Relaxed point defects in CoAs3 (Im-3)

Each is one defect in a periodic cell, named by the atoms that it adds and removes. Nearby atoms may have rearranged, and its site needn't be the most stable one. Unless it was free, the lattice is the bulk crystal's, which may come from another functional.

One interstitial Cu atom (As48Co16Cu, charge +1), loosely relaxed in HSE06:
65
Lattice="-8.2001 -8.2001 0 -8.2001 0 -8.2001 0 -8.2001 -8.2001" pbc="T T T"
As -12.312 -13.517 -15.107
As -12.316 -11.054 -15.125
Co -10.265 -10.243 -14.355
Co -14.36 -14.329 -14.348
As -8.226 -9.42 -13.58
As -8.214 -6.951 -13.594
As -15.133 -12.286 -13.525
As -9.504 -12.292 -13.526
As -13.544 -15.097 -12.309
As -11.086 -15.106 -12.302
As -13.551 -9.468 -12.287
As -11.088 -9.473 -12.297
As -15.137 -12.284 -11.068
As -9.501 -12.287 -11.074
As -8.21 -9.421 -11.013
As -8.215 -6.954 -11.033
Co -10.257 -10.235 -10.259
Co -6.165 -10.235 -10.259
Co -6.169 -6.146 -10.251
Co -10.266 -14.335 -10.245
Co -14.367 -10.231 -10.24
Co -10.259 -6.142 -10.247
As -12.318 -13.518 -9.476
As -12.311 -11.05 -9.493
As -13.511 -8.156 -9.459
As -10.955 -8.193 -9.429
As -5.398 -8.193 -9.433
As -2.834 -8.188 -9.428
Cu -15.668 -8.833 -8.467
As -9.448 -13.568 -8.186
As -6.981 -13.561 -8.187
As -9.445 -11.005 -8.217
As -6.981 -10.993 -8.215
As -6.993 -5.489 -8.189
As -9.461 -5.413 -8.184
As -6.972 -2.947 -8.204
As -9.456 -2.843 -8.211
As -13.568 -8.159 -6.97
As -10.989 -8.191 -6.964
As -5.392 -8.194 -6.972
As -2.829 -8.186 -6.972
As -4.114 -5.318 -6.912
As -4.114 -2.849 -6.932
Co -10.258 -10.238 -6.154
Co -6.162 -6.148 -6.152
Co -6.179 -2.033 -6.173
Co -6.165 -10.239 -6.149
Co -10.267 -6.146 -6.141
Co -2.066 -6.138 -6.148
As -8.211 -9.422 -5.409
As -8.214 -6.954 -5.393
As -6.938 -4.09 -5.332
As -1.3 -4.09 -5.326
As -5.344 -6.9 -4.114
As -2.885 -6.905 -4.108
As -5.352 -1.264 -4.103
As -2.888 -1.273 -4.096
As -6.933 -4.081 -2.878
As -1.302 -4.088 -2.871
As -8.229 -9.41 -2.818
As -8.22 -6.939 -2.833
Co -6.161 -6.13 -2.057
Co -2.068 -2.038 -2.049
As -4.112 -5.314 -1.273
As -4.117 -2.851 -1.291

One interstitial Cu atom (As48Co16Cu, charge -1), relaxed in HSE06:
65
Lattice="-8.2001 -8.2001 0 -8.2001 0 -8.2001 0 -8.2001 -8.2001" pbc="T T T"
As -12.3 -13.537 -15.114
As -12.304 -11.068 -15.13
Co -14.352 -14.35 -14.351
Co -10.257 -10.259 -14.352
As -8.203 -9.426 -13.603
As -8.202 -6.965 -13.615
As -15.12 -12.299 -13.532
As -9.485 -12.305 -13.536
As -13.534 -15.118 -12.312
As -11.069 -15.113 -12.317
As -13.535 -9.48 -12.302
As -11.07 -9.484 -12.294
As -15.121 -12.299 -11.077
As -9.486 -12.293 -11.078
As -8.203 -9.424 -11.011
As -8.201 -6.973 -11.018
Co -10.256 -14.339 -10.259
Co -10.257 -10.254 -10.256
Co -6.149 -10.252 -10.255
Co -14.35 -10.248 -10.263
Co -10.247 -6.149 -10.252
Co -6.155 -6.149 -10.253
As -12.305 -13.531 -9.483
As -12.3 -11.062 -9.497
As -13.621 -8.193 -9.428
As -11.007 -8.202 -9.425
As -5.393 -8.202 -9.425
As -2.782 -8.192 -9.429
As -9.428 -13.608 -8.197
As -6.976 -13.608 -8.195
As -9.425 -11.012 -8.219
As -6.978 -11.011 -8.218
As -9.423 -5.395 -8.193
As -6.979 -5.396 -8.193
As -9.427 -2.786 -8.216
As -6.978 -2.787 -8.217
Cu -8.162 -0.11 -8.22
As -13.622 -8.203 -6.984
As -11.009 -8.194 -6.987
As -5.392 -8.197 -6.985
As -2.782 -8.204 -6.984
As -4.105 -5.337 -6.913
As -4.099 -2.866 -6.927
Co -6.153 -10.252 -6.16
Co -10.247 -10.248 -6.163
Co -10.256 -6.145 -6.155
Co -6.148 -6.148 -6.154
Co -2.052 -6.15 -6.152
Co -6.148 -2.058 -6.154
As -8.2 -9.425 -5.399
As -8.202 -6.975 -5.4
As -6.915 -4.106 -5.335
As -1.286 -4.098 -5.334
As -5.332 -6.911 -4.116
As -2.868 -6.916 -4.112
As -5.334 -1.286 -4.094
As -2.868 -1.281 -4.103
As -6.915 -4.093 -2.877
As -1.284 -4.099 -2.877
As -8.201 -9.431 -2.799
As -8.201 -6.97 -2.806
Co -6.145 -6.139 -2.057
Co -2.052 -2.047 -2.062
As -4.096 -5.33 -1.284
As -4.104 -2.86 -1.3

One interstitial Cu atom (As48Co16Cu, charge +3), loosely relaxed in HSE06:
65
Lattice="-8.2001 -8.2001 0 -8.2001 0 -8.2001 0 -8.2001 -8.2001" pbc="T T T"
Cu -8.668 -8.866 -15.855
As -12.302 -13.529 -15.111
Co -10.244 -10.244 -14.364
Co -14.355 -14.349 -14.346
As -15.132 -12.3 -13.53
As -9.472 -12.31 -13.534
As -8.195 -9.443 -13.466
As -8.199 -6.962 -13.547
As -13.53 -15.12 -12.301
As -11.077 -15.127 -12.304
As -13.53 -9.468 -12.304
As -11.074 -9.462 -12.298
As -15.134 -12.297 -11.079
As -9.471 -12.287 -11.078
As -8.202 -6.949 -11.005
As -8.207 -9.423 -10.931
Co -14.355 -10.249 -10.26
Co -10.258 -10.245 -10.252
Co -6.156 -10.247 -10.254
Co -10.252 -14.344 -10.247
Co -10.251 -6.149 -10.245
Co -6.155 -6.15 -10.246
As -12.308 -13.534 -9.454
As -12.304 -11.067 -9.492
As -13.56 -8.205 -9.428
As -11.028 -8.203 -9.428
As -5.402 -8.204 -9.435
As -2.865 -8.194 -9.434
As -9.428 -13.559 -8.192
As -6.974 -13.562 -8.193
As -9.437 -11.016 -8.211
As -6.976 -11.022 -8.21
As -9.431 -5.472 -8.184
As -6.967 -5.425 -8.189
As -9.454 -2.938 -8.238
As -6.975 -2.875 -8.228
As -4.108 -11.058 -6.95
As -13.559 -8.183 -6.979
As -11.022 -8.201 -6.971
As -5.432 -8.198 -6.977
As -2.886 -8.173 -6.973
As -4.105 -2.854 -6.954
As -4.104 -5.323 -6.914
Co -10.256 -10.252 -6.152
Co -6.158 -10.249 -6.156
Co -6.172 -2.043 -6.162
Co -10.257 -6.16 -6.144
Co -6.149 -6.155 -6.148
Co -2.051 -6.152 -6.146
As -8.206 -9.441 -5.38
As -8.203 -6.971 -5.396
As -6.942 -4.113 -5.335
As -1.271 -4.104 -5.331
As -5.329 -6.93 -4.107
As -2.875 -6.923 -4.099
As -5.334 -1.258 -4.095
As -2.878 -1.265 -4.101
As -8.204 -6.958 -2.86
As -6.941 -4.091 -2.88
As -1.268 -4.095 -2.88
As -8.202 -9.424 -2.837
Co -6.153 -6.147 -2.051
Co -2.056 -2.045 -2.052
As -4.11 -2.867 -1.287
As -4.1 -5.336 -1.249

One interstitial Cu atom (As48Co16Cu, charge +2, atomic moments summing to 0.7 μB), loosely relaxed in HSE06:
65
Lattice="-8.2001 -8.2001 0 -8.2001 0 -8.2001 0 -8.2001 -8.2001" pbc="T T T"
As -12.311 -13.515 -15.11
Co -10.269 -10.245 -14.356
Co -14.358 -14.328 -14.344
As -8.229 -9.42 -13.564
As -8.214 -6.953 -13.588
As -15.141 -12.285 -13.525
As -9.497 -12.298 -13.53
As -13.544 -15.105 -12.304
As -11.088 -15.112 -12.305
As -13.552 -9.461 -12.291
As -11.091 -9.463 -12.296
As -15.145 -12.282 -11.07
As -9.49 -12.281 -11.078
As -8.213 -9.42 -11.011
As -8.214 -6.95 -11.039
Co -10.266 -14.332 -10.25
Co -10.259 -10.235 -10.259
Co -6.168 -10.233 -10.26
Co -10.258 -6.141 -10.251
Co -6.169 -6.145 -10.251
Co -14.373 -10.226 -10.237
As -12.32 -13.522 -9.463
As -12.312 -11.052 -9.491
As -13.496 -8.157 -9.458
As -10.955 -8.193 -9.43
As -5.394 -8.194 -9.433
As -2.844 -8.189 -9.426
Cu -15.627 -8.834 -8.405
As -9.445 -13.561 -8.189
As -6.984 -13.553 -8.187
As -9.446 -11.01 -8.216
As -6.984 -10.998 -8.216
As -6.996 -5.496 -8.189
As -9.46 -5.411 -8.188
As -6.979 -2.964 -8.209
As -9.456 -2.855 -8.213
As -13.544 -8.153 -6.965
As -10.986 -8.191 -6.967
As -5.391 -8.192 -6.972
As -2.841 -8.182 -6.976
As -4.122 -11.049 -6.941
As -4.116 -5.318 -6.913
As -4.116 -2.849 -6.945
Co -10.262 -10.24 -6.155
Co -6.169 -10.237 -6.152
Co -6.186 -2.029 -6.18
Co -10.266 -6.148 -6.145
Co -6.164 -6.149 -6.149
Co -2.066 -6.137 -6.148
As -8.216 -9.427 -5.399
As -8.215 -6.957 -5.394
As -6.948 -4.094 -5.333
As -1.293 -4.091 -5.327
As -5.342 -6.907 -4.112
As -2.885 -6.909 -4.107
As -5.353 -1.258 -4.107
As -2.893 -1.265 -4.101
As -6.941 -4.078 -2.879
As -1.295 -4.085 -2.876
As -8.228 -9.409 -2.827
As -8.218 -6.941 -2.846
Co -6.158 -6.13 -2.054
Co -2.068 -2.037 -2.054
As -4.107 -5.314 -1.262
As -4.119 -2.849 -1.293
